Relaxed structures from a DFT study of interstitial O near the interface of amorphous HfO2 on amorphous In3GaZn2O8

They can include metastable forms and reference structures, such as a clean host or a free molecule. Learned potentials proposed many of the starting structures, and made any amorphous part.

A periodic cell (Ga20Hf80In60O321Zn40, charge +1, net moment 1 μB), relaxed in HSE06:
521
Lattice="11 11 0 -11 11 0 0 0 26.6804" pbc="T T T"
O 4.351 5.788 0.329
In 1.717 9.245 0.275
O 4.335 16.776 0.329
In 1.719 20.241 0.269
O -5.947 11.023 0.528
O 5.04 11.041 0.546
O -7.52 8.285 0.718
O 3.479 8.291 0.72
Ga 0.831 4.075 0.754
Ga 0.829 15.081 0.758
O -0.494 5.393 0.921
O -0.495 16.395 0.916
In -1.356 1.824 0.959
In -1.364 12.827 0.958
O 0.406 7.786 1.123
Zn -5.935 12.88 1.108
Zn 5.057 12.9 1.12
O 0.413 18.781 1.117
O -3.97 5.31 1.431
Zn -4.098 7.396 1.425
Zn 6.902 7.398 1.42
O -3.968 16.312 1.422
O -3.573 9.674 1.472
O 7.429 9.673 1.465
O -2.145 7.358 1.567
O -2.143 18.359 1.562
In -1.393 9.4 1.795
In -1.393 20.402 1.792
O 0.599 2.589 1.913
O 0.694 10.216 1.902
In -9.1 11.944 1.93
In 1.893 11.946 1.948
O 0.595 13.594 1.913
O 0.692 21.216 1.896
O 1.94 5.069 1.961
In -6.151 9.521 1.962
In 4.845 9.525 1.966
O 1.937 16.067 1.976
In 3.657 6.531 2.106
In 3.658 17.528 2.109
Zn -3.788 11.418 2.302
Zn 7.209 11.418 2.292
In -2.106 16.277 2.349
In -2.105 5.276 2.356
Ga 0.73 6.459 2.404
O -7.444 13.156 2.431
O 3.552 13.159 2.442
Zn -5.067 15.136 2.433
Ga 0.732 17.464 2.408
O -1.77 11.415 2.482
O 9.228 11.416 2.483
O -4.557 13.289 2.512
O 6.442 13.292 2.517
Zn 5.94 15.141 2.457
O -1.828 3.215 2.776
O -5.623 7.63 2.76
O 5.377 7.632 2.754
O -1.832 14.216 2.768
O -7.894 10.411 2.918
O 3.105 10.412 2.929
Zn 3.021 3.822 3.27
O 2.114 7.361 3.268
Zn 3.02 14.824 3.282
O 2.116 18.367 3.268
O 4.602 5.042 3.438
O -5.24 10.713 3.549
O 5.764 10.711 3.55
O 4.601 16.043 3.451
O -0.512 5.982 3.659
In 1.518 9.252 3.696
O -0.512 16.979 3.656
In 1.518 20.258 3.691
Zn -6.801 11.849 3.843
Zn 4.207 11.849 3.846
O -0.757 9.105 3.886
O -0.757 20.104 3.882
In -0.005 3.355 4.006
Zn -3.238 13.448 3.971
Zn 7.764 13.443 3.972
In -0.004 14.361 3.996
O -3.113 5.637 4.243
O -3.113 16.639 4.235
O 0.641 1.286 4.31
O 0.649 12.289 4.301
In -1.074 11.126 4.519
In 9.922 11.122 4.521
In -5.247 6.591 4.667
In 5.75 6.59 4.654
In -1.782 7.397 4.671
In -1.784 18.396 4.664
O 1.84 4 4.752
O 1.84 14.988 4.768
O -3.738 8.107 4.877
O 7.259 8.107 4.87
O -3.004 11.689 4.947
O 7.991 11.684 4.947
In -4.387 9.948 5.32
In 6.614 9.944 5.326
O -7.561 12.316 5.498
O 3.457 12.322 5.504
O -1.207 3.684 5.644
O -1.211 14.684 5.63
O 3.812 6.911 5.67
O -9.181 9.305 5.739
O 1.828 9.299 5.743
O -3.946 14.106 5.68
O 7.055 14.104 5.682
O 3.811 17.911 5.673
Ga -2.924 15.666 5.846
Ga -2.918 4.661 5.853
In 2.579 5.27 6.212
In 1.514 12.125 6.241
In 2.589 16.266 6.22
O -6.283 9.71 6.318
O 4.719 9.713 6.325
In -9.499 12.11 6.251
O -4.697 16.526 6.342
O -4.694 5.522 6.354
Ga -7.675 8.474 6.507
Ga 3.333 8.471 6.512
O -0.358 11.019 6.52
O 10.619 11.021 6.528
O -1.124 18.916 6.546
O -1.112 7.915 6.553
Ga -6.769 11.406 6.9
Ga 4.24 11.409 6.911
Zn -5.511 14.607 6.858
Zn 5.496 14.604 6.868
Zn 0.304 9.159 6.977
In -3.399 12.438 6.955
In 7.603 12.432 6.95
Zn 0.288 20.163 6.97
O -3.587 10.372 7.202
O 7.41 10.37 7.212
O -5.462 12.579 7.381
O 5.546 12.579 7.404
O -2.202 16.306 7.447
O 3.817 4.268 7.482
O -2.202 5.304 7.457
O 1.005 5.506 7.487
O 3.821 15.259 7.493
O 1.006 16.508 7.48
In -0.439 14.968 7.64
In -0.441 3.966 7.666
O 0.824 2.238 7.915
Ga -1.855 7.033 7.941
O -8.286 11.28 7.908
O 2.718 11.291 7.912
O 0.838 13.247 7.911
Ga -1.874 18.039 7.934
O -1.945 2.307 8.073
O -1.931 13.311 8.063
Zn -4.626 6.048 8.176
O 2.806 8.106 8.245
Zn -4.659 17.068 8.157
O 2.798 19.109 8.238
In -0.703 11.574 8.542
In 10.278 11.573 8.565
O -3.465 7.549 8.744
O 7.519 7.556 8.738
O -4.686 15.098 8.795
O 6.328 15.084 8.809
O 0.464 9.758 8.868
O 0.452 20.762 8.857
Zn 1.464 6.712 8.981
Zn 1.457 17.725 8.967
In -3.996 9.633 9.066
In 7.011 9.666 9.095
O -0.606 7.013 9.297
Zn -8.888 12.92 9.344
Zn 2.154 12.92 9.323
O -0.614 18.021 9.282
Zn -5.611 12.319 9.389
Zn 5.407 12.322 9.416
In 4.289 4.462 9.525
In -8.415 9.777 9.515
In 2.608 9.778 9.521
In 4.305 15.472 9.532
O -5.989 10.386 9.567
O 4.989 10.389 9.587
In -2.991 3.354 9.747
O -1.988 10.037 9.712
O 9.015 10.04 9.741
O 7.271 12.246 9.735
O -3.743 12.303 9.7
In -3.003 14.378 9.734
O -0.983 4.234 9.791
O -5.721 6.422 9.839
O 5.256 6.42 9.823
O -0.985 15.249 9.765
O -7.04 13.454 9.872
O 3.983 13.466 9.896
O 2.665 16.669 10.228
O 2.653 5.644 10.252
Ga -0.51 8.793 10.258
Ga -0.52 19.801 10.252
O -0.597 1.199 10.515
O -0.593 12.183 10.495
O 1.317 8.017 10.704
O -8.705 11.437 10.732
O 2.323 11.45 10.733
O 1.292 19.029 10.701
Ga -1.21 5.903 10.787
Ga -1.216 16.915 10.771
In -3.988 7.068 11.002
In 6.992 7.05 10.975
In 3.775 7.17 11.127
In 3.787 18.178 11.131
O 1.633 2.951 11.185
O -2.998 5.275 11.178
O -4.356 9.09 11.167
O 6.62 9.068 11.166
In -2.523 11.57 11.18
O 1.649 13.976 11.176
O -3.003 16.259 11.16
O -1.837 7.675 11.344
In 8.507 11.582 11.255
O -1.863 18.66 11.324
O -7.452 9.141 11.514
Ga -5.861 10.126 11.527
Ga 5.136 10.123 11.547
In -0.395 14.042 11.482
In -0.408 3.027 11.575
O 3.547 9.131 11.555
O -2.506 2.705 11.766
Zn -10.265 11.385 11.838
Zn 0.747 11.38 11.799
O -2.475 13.695 11.767
In -7.468 12.909 11.905
In 3.539 12.921 11.928
O 4.045 4.045 12.101
In 2.032 4.764 12.105
O -0.183 9.688 12.076
O 4.017 15.067 12.128
In 2.019 15.813 12.069
O -0.222 20.691 12.075
O -0.129 5.214 12.164
O -5.603 11.885 12.211
O 5.386 11.876 12.243
O -0.134 16.241 12.154
O 5.408 6.726 12.543
O -5.59 6.746 12.556
In 1.334 8.303 12.773
In 1.313 19.337 12.766
Zn -2.984 4.204 12.904
Zn -2.945 15.21 12.898
O 8.041 10.709 13.036
O -2.898 10.791 13.028
In -1.842 8.826 13.113
O -0.123 12.578 13.101
O 2.594 17.611 13.149
In -1.905 19.808 13.073
O -0.192 1.515 13.155
O 2.615 6.578 13.163
Ga 5.003 5.057 13.251
Ga 4.957 16.096 13.282
O -5.831 9.851 13.642
O -8.398 12.007 13.56
O 2.568 12.011 13.587
O 5.181 9.846 13.682
O -0.287 7.455 13.827
O -4.586 15.07 13.819
O 6.368 15.087 13.819
O -0.32 18.525 13.851
O 1.232 3.928 13.954
Zn 5.864 8.04 13.977
Zn -5.128 8.064 13.975
O 1.262 15.012 13.959
O 7.724 7.742 14.103
O -3.261 7.807 14.117
Hf -4.716 11.443 14.202
Hf 6.335 11.41 14.222
Zn -7.651 10.368 14.329
Zn 3.35 10.362 14.343
Zn -1.556 12.063 14.278
O -1.832 4.61 14.411
Hf -0.038 5.559 14.36
O -1.776 15.565 14.411
Hf -0.045 16.634 14.364
Hf 1.187 13.171 14.63
O 2.215 19.774 14.643
Hf 1.174 2.021 14.685
O 2.237 8.742 14.666
Zn 9.76 11.742 14.693
O 4.32 5.27 14.978
O -0.571 10.32 14.983
O 4.3 16.305 15.018
O -5.813 12.938 15.112
O 5.192 12.924 15.113
Hf 3.152 6.947 15.289
Hf 3.13 18.016 15.339
O 0.559 10.794 15.419
O -10.528 10.965 15.395
O 8.05 11.456 15.406
O -3.034 11.612 15.362
Zn -2.723 6.721 15.556
O -0.584 13.355 15.599
Zn -2.727 17.731 15.589
O -0.583 2.455 15.65
O 4.889 7.949 15.679
O -6.102 7.973 15.669
O 1.49 5.927 15.813
Hf -5.179 14.907 15.8
Hf 5.797 14.902 15.788
O 1.468 16.95 15.804
O -1.001 5.942 16.246
O -5.186 10.738 16.156
O 5.822 10.749 16.186
O 2.414 13.347 16.229
O -8.555 13.362 16.235
O -0.999 16.956 16.242
O -7.902 10.719 16.287
O 3.065 10.72 16.301
Hf -1.773 3.865 16.432
O -4.042 5.446 16.384
O 7.457 13.813 16.41
O -3.51 13.871 16.439
Hf -1.704 14.859 16.434
O -4.088 16.492 16.395
Hf -9.646 9.749 16.676
Hf 1.549 9.515 16.91
Hf -6.668 12.196 16.855
Hf 4.331 12.199 16.858
O -3.34 7.934 17.071
O 7.648 7.955 17.069
Hf -5.176 8.936 17.195
Hf 5.81 8.92 17.205
O 2.563 7.809 17.3
Hf 7.785 11.925 17.334
Hf -3.198 11.952 17.316
O 4.597 14.387 17.339
O 2.484 18.835 17.257
O -0.157 8.252 17.434
O -6.368 14.397 17.35
O -0.204 19.296 17.386
O 0.141 4.115 17.589
Hf 0.599 6.316 17.64
O 0.165 15.088 17.561
Hf 0.663 17.433 17.645
O -1.513 10.702 17.672
O 9.473 10.697 17.676
Hf 2.04 3.303 17.917
Hf 2.053 14.308 17.917
O -1.755 2.091 18.248
O -2.346 4.675 18.219
O -1.728 13.099 18.231
O -2.331 15.676 18.195
Hf -3.904 6.035 18.349
O -5.043 12.276 18.307
O 5.937 12.273 18.328
O -5.68 7.397 18.429
Hf -1.946 8.822 18.35
Hf -3.899 17.021 18.36
Hf -1.955 19.822 18.35
O 5.352 7.397 18.473
O -6.493 9.902 18.518
O 4.494 9.886 18.54
O -3.766 10.034 18.507
O 7.218 10.036 18.523
O -9.713 10.68 18.477
O 1.331 10.607 18.551
O 2.169 5.182 18.702
O -7.63 12.873 18.684
O 3.369 12.861 18.69
O 2.187 16.188 18.701
O 0.902 2.144 19.126
O 0.916 13.114 19.113
Hf -0.507 0.574 19.236
Hf -0.507 11.577 19.25
O -4.994 15.789 19.318
O 5.98 15.803 19.288
Hf -0.94 3.682 19.442
Hf -7.366 8.154 19.392
Hf -0.929 14.693 19.427
O -0.298 5.89 19.518
O -2.635 7.203 19.505
Hf 3.706 8.138 19.499
Hf -5.748 13.988 19.455
Hf 5.246 13.998 19.458
O -0.296 16.873 19.495
O -2.631 18.199 19.502
O 1.517 18.727 19.742
O 1.582 7.75 19.819
O -0.962 9.501 20.001
Hf -5.091 10.697 20.028
Hf 5.9 10.705 20.038
O -0.977 20.504 20.003
Hf -8.495 11.675 20.1
Hf 2.512 11.691 20.138
O -4.157 13.428 20.507
O 6.833 13.455 20.516
Hf 1.553 5.792 20.648
Hf 1.545 16.789 20.632
O -1.157 1.954 20.708
O -2.277 4.51 20.73
O 3.672 6.496 20.662
O -8.275 9.716 20.741
O -6.472 12.03 20.725
O 4.529 12.044 20.747
O -1.162 12.955 20.695
O -2.278 15.506 20.715
O 3.638 17.567 20.653
O 2.746 9.749 20.815
O -5.923 9.032 20.9
O 5.081 9.022 20.937
O 0.499 4.002 21.035
O -10.353 11.194 21.006
O 0.639 11.206 21.026
O 0.5 14.994 21.024
Hf -1.684 17.345 21.141
Hf -1.686 6.35 21.152
Hf 0.728 9.092 21.218
O -6.669 14.68 21.17
O 4.305 14.697 21.151
Hf 0.716 20.08 21.192
O -3.663 10.628 21.376
O 7.324 10.636 21.384
O -8.686 12.93 21.719
O 2.305 12.945 21.744
O 0.122 6.987 21.888
O 0.121 17.988 21.87
Hf -3.5 3.498 22.008
Hf -3.5 14.486 21.99
Hf 0.332 2.157 22.084
O -2.943 7.611 22.108
Hf 0.314 13.159 22.095
O -2.941 18.609 22.1
Hf 4.401 16.504 22.234
Hf 4.409 5.482 22.273
O -4.582 5.215 22.388
O -4.572 16.209 22.395
O 2.268 5.643 22.546
O 2.266 16.642 22.531
Hf -7.086 9.14 22.599
Hf 3.903 9.168 22.649
Hf -2.778 9.525 22.671
Hf 8.225 9.524 22.664
Hf -6.832 13.14 22.662
Hf 4.165 13.167 22.675
O -0.762 9.403 22.807
O 1.974 19.566 22.82
O -0.761 20.402 22.797
O 1.971 8.572 22.856
O -2.138 5.358 23.078
O -6.779 11.033 23.12
O 4.215 11.064 23.148
O -2.122 16.363 23.067
O -2.096 2.619 23.284
O -6.191 7.375 23.268
O 4.791 7.383 23.285
O -4.79 13.358 23.252
O 6.204 13.369 23.265
O -2.085 13.619 23.267
O 4.047 15.062 23.639
O 0.605 0.684 23.719
O 0.605 11.689 23.732
O -6.959 15.034 23.657
O 0.434 3.256 23.82
Hf -3.728 6.589 23.807
Hf 1.355 6.868 23.836
O 0.435 14.262 23.823
Hf -3.714 17.585 23.804
Hf 1.361 17.872 23.824
O -2.371 10.916 24.247
O 8.627 10.912 24.246
O -3.711 8.65 24.267
O 7.299 8.645 24.262
Hf -1.276 4.218 24.558
O -7.787 12.813 24.563
O 3.222 12.853 24.586
Hf -1.274 15.224 24.554
Hf -0.478 10.255 24.7
Hf -3.449 12.7 24.668
Hf 7.549 12.704 24.679
Hf -0.474 21.253 24.689
O -7.242 9.201 24.845
O -0.059 5.914 24.917
O 3.763 9.224 24.864
O -4.855 11.201 24.941
O -0.053 16.918 24.908
O -5.234 5.811 25.008
O 5.767 5.811 24.997
O 6.148 11.199 24.954
O 2.821 17.311 25.039
O 2.819 6.311 25.053
O 0.602 19.512 25.24
Hf 1.178 1.905 25.26
O 0.595 8.511 25.252
Hf -6.864 11.115 25.269
Hf 4.138 11.143 25.292
Hf 1.173 12.912 25.271
O -2.959 3.512 25.485
O -2.573 6.251 25.48
O -2.964 14.513 25.466
O -2.564 17.239 25.476
Hf 3.85 4.347 25.622
Hf -6.501 7.396 25.598
Hf 4.503 7.402 25.594
Hf 3.85 15.339 25.609
Hf -3.698 9.901 26.081
Hf 7.314 9.896 26.073
O -0.141 0.576 26.191
O -0.401 3.125 26.209
O -1.696 9.158 26.22
O -0.149 11.579 26.2
O -0.408 14.128 26.209
O -1.687 20.154 26.214
O 2.166 3.512 26.284
Zn -4.239 4.686 26.311
O 2.159 14.526 26.286
Zn -4.235 15.687 26.302
Hf -0.969 7.116 26.369
O -5.733 14.202 26.421
O 5.269 14.193 26.407
Hf -0.96 18.116 26.364
O 6.057 8.311 26.549
O -8.614 11.291 26.51
O 2.378 11.303 26.514
O -4.948 8.309 26.557
O -3.041 11.971 26.624
O 7.969 11.967 26.628
